Relaxed structures: amorphous Si55Al33B12 oxide

A learned potential made each cell by melting and quenching, and DFT then relaxed it at 0 K.

A cell of the glass, with its volume free (Al12B4O64Si20), relaxed in r2SCAN+rVV10:
100
Lattice="11.0689 0 0 0 11.0689 0 0 0 11.0689" pbc="T T T"
O 5.629 2.619 0.138
B 9.484 9.085 0.273
Si 4.931 4.029 0.521
Si 1.828 10.677 0.498
O 3.358 0.126 0.582
O 9.775 10.403 0.742
Si 6.586 1.531 0.879
O 9.56 4.552 0.929
O 9.928 7.978 0.947
Si 2.595 7.881 1.24
O 1.715 9.229 1.233
O 1 0.652 1.343
O 7.68 6.516 1.265
Al 9.389 6.396 1.422
O 9.763 1.819 1.484
O 5.618 0.492 1.635
O 1.611 6.653 1.585
Al 10.551 0.296 2.043
Si 4.058 0.47 1.998
Al 8.868 3.233 2.082
O 7.328 2.333 2.154
O 4.962 4.178 2.172
O 3.779 7.972 2.35
O 3.66 1.938 2.641
O 10.356 6.123 3.059
Al 1.024 6.237 3.077
O 3.737 10.468 3.151
Si 4.566 3.097 3.275
O 7.511 10.824 3.318
O 8.633 4.316 3.433
Si 4.126 8.947 3.619
O 10.529 10.958 3.677
Al 7.286 1.342 3.922
O 5.769 2.452 4.233
O 5.605 8.881 4.167
Si 9.51 5.297 4.312
O 1.975 5.68 4.316
O 8.838 1.812 4.614
O 3.908 3.898 4.601
Al 6.956 9.862 4.625
Si 10.182 0.931 4.832
O 3.078 8.5 4.796
O 0.296 2.071 4.929
O 8.858 6.486 5.156
O 10.538 4.563 5.296
Si 2.751 4.82 5.398
O 8.018 8.931 5.606
O 6.751 0.344 5.665
Al 5.273 3.26 5.796
Si 0.232 3.292 5.981
Si 9.032 7.832 6.049
O 10.557 8.433 6.028
O 10.286 0.066 6.22
O 1.758 3.815 6.166
O 6.208 4.705 6.2
Si 2.878 8.989 6.327
O 1.629 10.029 6.308
O 3.598 5.604 6.51
Si 0.063 9.826 6.66
O 4.043 2.477 6.817
O 6.625 2.607 6.867
O 4.248 9.681 6.85
B 7.064 3.998 6.959
Si 6.927 0.992 7.151
O 2.425 7.757 7.291
O 10.692 2.848 7.386
O 8.785 7.345 7.633
O 8.105 4.359 7.702
B 3.289 2.578 7.818
O 8.328 1.025 7.878
Si 3.152 6.42 7.877
O 5.711 0.427 8.08
O 6.592 9.053 8.129
Si 5.251 9.937 8.114
O 11.007 9.754 8.274
Al 9.692 1.909 8.41
Al 8.662 5.764 8.517
O 4.468 6.941 8.703
O 2.246 5.473 8.772
O 2.593 2.691 8.851
Al 7.885 8.307 8.941
B 0.219 10.621 9.282
O 4.4 9.519 9.439
O 10.431 0.634 9.512
O 9.959 5.354 9.541
O 7.549 6.63 9.617
Al 2.209 4.146 9.892
O 9.413 2.761 10.001
Si 4.464 7.986 9.962
O 1.334 10.459 10.031
O 8.812 9.051 10.16
Si 10.239 4.106 10.502
O 0.714 3.823 10.671
O 3.172 7.633 10.836
O 7.616 0.897 10.933
O 5.776 7.82 10.907
Al 9.334 1.016 10.951
O 5.885 5.166 10.97
O 3.459 4.173 11.059
Si 6.73 6.516 11.061

A cell of the glass, with its volume free (Al11B5O62Si19), relaxed in r2SCAN+rVV10:
97
Lattice="10.7583 0 0 0 10.7583 0 0 0 10.7583" pbc="T T T"
O 0.687 8.551 0.028
Si 2.505 2.381 0.107
O 2.484 4.012 0.223
O 1.431 6.301 0.169
O 9.124 10.54 0.346
O 6.654 8.853 0.503
B 1.253 7.567 0.731
O 8.709 2.585 0.818
O 4.621 0.111 0.923
O 10.669 4.339 0.982
Si 1.399 4.912 1.015
Si 5.608 7.742 1.009
Al 6.353 10.456 0.985
Si 9.05 4.123 1.077
O 6.323 6.285 1.128
B 8.847 9.817 1.397
O 2.616 1.696 1.537
O 1.633 7.644 2.046
O 9.333 8.738 1.96
Si 3.454 0.422 2.089
O 7.664 10.491 2.219
O 2.279 10.104 2.33
O 8.604 4.728 2.512
O 2.004 4.942 2.506
O 5.143 8.239 2.504
O 5.23 3.403 3.184
Si 1.783 8.824 3.171
O 4.271 0.688 3.417
O 3.934 6.079 3.364
B 7.825 0.223 3.511
B 2.507 5.698 3.481
Al 9.573 8.435 3.629
Si 8.076 5.534 3.814
O 6.45 5.676 3.793
Si 4.434 7.7 3.836
Si 5.113 4.8 3.945
O 6.991 1.089 4.012
Al 5.391 1.848 4.007
O 8.763 6.974 4.029
O 0.439 8.842 4.037
O 3.035 8.418 4.132
O 8.996 10.392 4.156
O 1.76 6.047 4.528
O 9.303 2.056 5.015
O 0.784 0.688 5.062
O 8.335 4.521 5.061
O 5.391 7.753 5.096
Si 9.914 0.581 5.224
O 4.41 4.728 5.345
O 5.1 2.135 5.673
O 2.282 2.878 5.718
B 1.405 5.876 5.833
Si 8.676 3.233 5.932
Si 1.805 1.421 6.127
O 0.096 5.946 6.193
O 5.27 9.938 6.467
Al 3.396 4.016 6.575
Si 5.647 8.349 6.601
O 2.998 0.483 6.682
O 9.593 10.751 6.685
O 7.417 2.753 6.826
O 2.347 5.579 6.782
Si 5.834 2.567 7.005
O 9.859 3.63 6.969
O 7.158 8.136 7.083
Si 10.117 5.171 7.437
Si 4.361 0.055 7.457
O 0.746 1.586 7.477
O 5.035 3.825 7.641
O 4.587 7.723 7.622
O 8.775 5.848 7.846
O 5.425 1.311 8.008
Si 10.312 0.488 8.068
O 2.726 3.483 8.216
Al 7.999 7.307 8.356
O 1.072 7.468 8.447
Al 1.938 5.982 8.542
Al 1.085 3.018 8.567
O 0.508 4.768 8.606
O 0.349 10.022 8.695
O 9.327 1.384 8.936
O 4.134 10.338 8.977
O 3.585 5.703 9.129
O 9.294 8.165 9.142
Al 4.739 7.042 9.172
Si 0.104 8.498 9.237
Al 4.209 3.988 9.279
O 6.569 6.594 9.321
Al 4.99 0.857 9.854
O 1.196 2.054 10.018
O 3.967 2.275 10.105
O 5.673 4.296 10.235
O 6.699 0.866 10.454
Al 8.487 1.28 10.458
Si 6.729 5.442 10.543
O 8.279 4.999 10.684
O 4.38 7.685 10.743

A cell of the glass, with its volume free (Al12B4O64Si20), relaxed in r2SCAN+rVV10:
100
Lattice="10.9766 0 0 0 10.9766 0 0 0 10.9766" pbc="T T T"
O 9.405 5.991 0.138
Si 0.432 2.785 0.304
O 3.932 4.98 0.305
O 6.311 9.726 0.561
O 4.801 2.241 0.721
O 10.628 8.95 1.386
O 7.392 7.393 1.515
Al 8.794 6.431 1.675
O 0.206 3.248 1.823
Si 6.78 8.843 1.805
Si 3.739 5.127 1.946
O 7.03 2.971 1.982
Si 5.447 2.62 2.151
O 2.209 4.767 2.368
O 4.005 6.625 2.463
O 7.941 9.701 2.536
O 4.702 4.026 2.628
O 8.664 5.025 2.675
O 10.064 7.053 2.88
Si 10.834 8.511 2.895
O 5.539 8.695 2.85
Si 1.194 3.695 3.038
Si 7.952 3.654 3.105
O 5.291 1.469 3.24
O 1.449 8.386 3.209
O 9.157 2.687 3.603
Si 4.744 7.518 3.593
O 1.868 2.417 3.708
O 10.115 9.574 3.902
Si 8.5 9.923 4.007
O 0.302 4.57 4.208
B 2.227 8.792 4.228
O 8.153 0.461 4.443
O 6.997 3.979 4.389
Al 10.131 6.049 4.386
O 3.554 8.399 4.433
O 5.631 6.605 4.558
Si 9.165 1.662 4.843
Al 5.223 1.102 4.895
O 10.601 1.025 5.081
Al 6.912 5.589 5.094
O 7.794 9.032 5.147
O 1.909 9.801 5.125
O 8.594 6.07 5.231
O 0.127 7.174 5.311
O 3.535 0.884 5.391
Al 2.161 2.024 5.398
O 5.462 10.339 5.403
B 0.532 4.239 5.68
Al 3.662 10.069 5.823
Al 0.412 10.631 5.846
O 5.828 2.257 6.014
O 1.679 3.625 5.979
O 8.54 2.437 6.135
Si 6.723 9.593 6.247
O 10.482 4.631 6.436
Si 7.088 3.095 6.464
O 1.436 0.925 6.7
O 7.155 4.74 6.723
O 10.566 9.405 6.667
Si 10.826 7.822 6.794
O 6.134 8.229 6.892
Al 9.026 5.54 6.977
O 7.285 10.72 7.23
O 3.78 9.2 7.305
O 9.629 7.055 7.546
O 1.242 7.621 7.657
B 0.835 1.448 7.857
Si 4.861 8.158 7.947
O 7.028 2.698 8.186
O 4.392 6.634 8.192
O 1.118 2.65 8.316
O 10.906 0.608 8.414
Al 7.123 0.823 8.577
O 8.717 4.826 8.678
O 3.637 3.745 9.093
Al 1.829 3.927 9.157
Si 7.303 3.964 9.231
Si 1.571 7.225 9.175
O 1.934 5.656 9.283
O 5.509 8.71 9.326
Al 4.386 5.365 9.362
O 5.748 0.394 9.507
O 8.535 1.05 9.5
O 6.045 4.844 9.522
Si 9.99 0.53 9.752
O 2.805 8.116 9.818
O 0.316 7.624 10.141
O 9.933 9.94 10.135
O 10.822 3.95 10.243
Si 9.374 4.69 10.245
Si 5.366 10.016 10.263
B 2.726 9.353 10.439
O 8.159 3.637 10.591
O 3.811 10.096 10.746
O 1.997 2.961 10.835
Al 3.76 3.19 10.773
Si 0.097 9.065 10.827
O 1.508 9.873 10.786
O 10.736 1.38 10.951

A cell of the glass, with its volume free (Al12B4O64Si20), relaxed in r2SCAN+rVV10:
100
Lattice="11.0541 0 0 0 11.0541 0 0 0 11.0541" pbc="T T T"
B 8.241 4.923 0.126
O 10.444 8.943 0.22
Si 3.054 1.421 0.251
Al 2.98 7.766 0.541
B 2.531 5.032 0.656
O 7.677 5.955 0.72
O 8.497 3.699 0.755
O 7.764 9.358 0.848
O 2.141 6.311 0.881
O 11.005 3.039 1.102
Si 6.694 10.559 1.215
Si 9.301 9.079 1.299
O 2.734 4.031 1.519
O 3.201 1.124 1.827
O 7.393 0.781 1.941
Si 9.702 3.546 1.909
O 3.416 8.616 1.963
Al 7.463 6.878 2.21
O 9.148 7.675 2.171
O 0.869 0.41 2.316
O 5.643 10.014 2.303
O 9.575 10.31 2.323
O 10.088 4.949 2.529
O 5.885 7.442 2.557
Si 4.842 8.668 2.702
O 9.157 2.435 2.924
Si 2.175 1.033 3.061
Al 2.893 3.878 3.225
Si 10.909 10.566 3.161
Si 7.763 1.642 3.252
Al 9.867 6.439 3.329
O 0.444 9.106 3.496
O 6.558 2.636 3.6
O 3.225 5.615 3.583
O 1.968 2.482 3.692
O 8.125 6.281 3.83
O 2.685 10.969 4.154
O 4.442 8.874 4.295
O 0.032 6.812 4.485
O 10.717 0.286 4.554
O 8.141 0.804 4.623
O 4.185 3.641 4.656
Si 4.132 5.315 4.845
Si 0.507 8.288 4.904
Si 3.193 9.647 4.91
Al 6.023 3.445 5.004
O 5.775 5.367 5.019
Al 7.453 5.804 5.357
O 2.035 8.638 5.423
Si 9.542 0.876 5.468
O 7.833 4.074 5.621
O 9.909 2.425 5.796
O 10.53 8.824 6.016
O 3.409 5.897 6.153
O 3.855 10.361 6.346
O 5.729 2.55 6.547
Si 9.042 3.513 6.602
O 6.104 8.458 6.659
O 9.506 0.03 6.838
O 3.079 1.546 6.784
O 7.792 6.504 6.869
B 3.036 0.227 7.115
Al 5.419 9.902 7.241
O 9.914 4.62 7.345
Si 9.918 9.58 7.325
Si 4.295 2.45 7.389
O 6.62 0.005 7.453
Si 7.309 7.86 7.563
Si 3.383 5.462 7.692
O 8.251 2.668 7.769
O 3.933 3.939 7.802
O 8.571 8.819 7.795
Al 6.752 1.645 7.874
O 1.846 5.357 8.221
O 2.392 10.741 8.165
O 4.282 6.522 8.47
O 10.961 9.576 8.53
O 4.885 1.513 8.569
O 4.393 9.216 8.773
Al 10.147 5.357 8.894
O 6.593 7.651 9.043
Si 5.013 7.669 9.335
O 10.755 6.843 9.37
B 1.69 4.797 9.458
Si 2.973 9.913 9.452
Al 8.55 2.895 9.593
O 7.007 2.145 9.68
O 0.428 4.213 9.74
O 8.658 4.755 9.805
Al 0.148 8.437 9.805
O 10.058 2.114 9.874
O 2.062 8.704 10.135
Al 5.538 1.446 10.262
O 2.686 4.708 10.331
O 1.662 1.927 10.601
Si 0.272 2.72 10.621
O 3.276 10.991 10.58
O 4.538 7.604 10.828
O 6.005 10.989 10.904
O 4.301 2.352 10.98

A cell of the glass, with its volume free (Al12B4O62Si19), relaxed in r2SCAN+rVV10:
97
Lattice="11.033 0 0 0 11.033 0 0 0 11.033" pbc="T T T"
O 4.179 5.811 0.132
Si 1.224 7.484 0.194
O 1.767 1.224 0.267
O 5.216 8.853 0.274
O 2.702 8.136 0.487
O 6.239 2.187 0.959
Si 9.522 2.544 0.968
O 2.416 3.718 1.005
O 6.698 5.592 1.046
O 4.066 11.014 1.223
O 8.651 3.849 1.347
Si 1.548 2.33 1.4
Si 5.134 5.638 1.378
Si 5.246 9.992 1.465
O 6.709 10.649 1.487
O 8.694 1.295 1.563
O 11.002 2.66 1.563
O 0.411 7.6 1.57
Si 7.101 1.149 1.859
Si 7.979 5.177 1.944
O 9.098 6.324 1.854
O 4.592 4.531 2.463
O 4.91 6.848 2.513
Si 10.343 7.054 2.578
O 2.213 2.197 2.873
Al 3.057 3.703 2.898
O 4.939 9.22 2.872
B 4.443 8.012 3.095
O 2.29 5.388 3.299
O 9.716 8.347 3.31
O 6.817 1.351 3.456
O 7.374 5.03 3.475
O 11.011 5.989 3.601
Al 4.025 5.731 3.948
B 1.187 5.672 4.126
O 3.514 7.655 4.055
O 7.99 10.136 4.064
O 7.317 7.536 4.172
Si 8.489 8.642 4.294
Si 7.177 0.363 4.703
O 3.766 3.988 4.654
Si 7.026 6.025 4.71
O 3.261 10.37 5.016
O 5.368 6.201 5.139
O 1.005 8.493 5.232
Al 2.668 8.772 5.181
O 5.886 10.723 5.401
O 1.409 5.561 5.469
O 8.11 1.131 5.787
O 4.344 1.662 5.764
O 9.109 8.481 5.798
Si 4.382 0.061 5.892
Si 3.909 3.169 6.066
O 7.681 5.602 6.068
Al 10.79 9.181 6.129
O 10.42 10.878 6.211
O 10.297 5.906 6.535
B 0.546 5.551 6.575
Al 5.069 7.21 6.642
O 3.624 8.179 6.641
O 2.475 3.091 6.824
Si 9.092 0.439 6.91
O 4.92 3.941 7.04
O 6.548 8.097 7.152
Al 8.844 5.47 7.357
O 4.188 10.558 7.443
Al 8.508 8.657 7.495
O 8.23 10.344 7.693
O 1.094 5.118 7.755
O 10.35 8.725 7.866
O 1.741 9.342 7.918
O 9.554 1.618 7.985
B 6.823 7.009 7.979
O 5.704 6.192 8.104
Si 3.366 9.302 8.066
Si 1.915 3.791 8.156
O 8.161 6.982 8.31
O 8.548 4.201 8.41
Al 4.968 4.573 8.64
Si 0.414 9.402 8.891
Al 8.457 2.633 9.004
O 1.065 2.751 9.002
O 3.971 8.066 9.033
O 3.164 4.402 9.113
Al 10.903 1.544 9.251
O 0.126 10.895 9.334
O 7.083 1.753 9.517
O 3.265 10.139 9.831
O 5.778 3.922 9.987
O 4.422 1.704 10.079
O 0.5 8.419 10.144
Si 5.86 2.351 10.378
O 9.692 2.353 10.37
Si 3.815 8.724 10.52
O 1.374 5.983 10.725
Al 3.329 0.611 10.816
Al 2.719 4.928 10.793
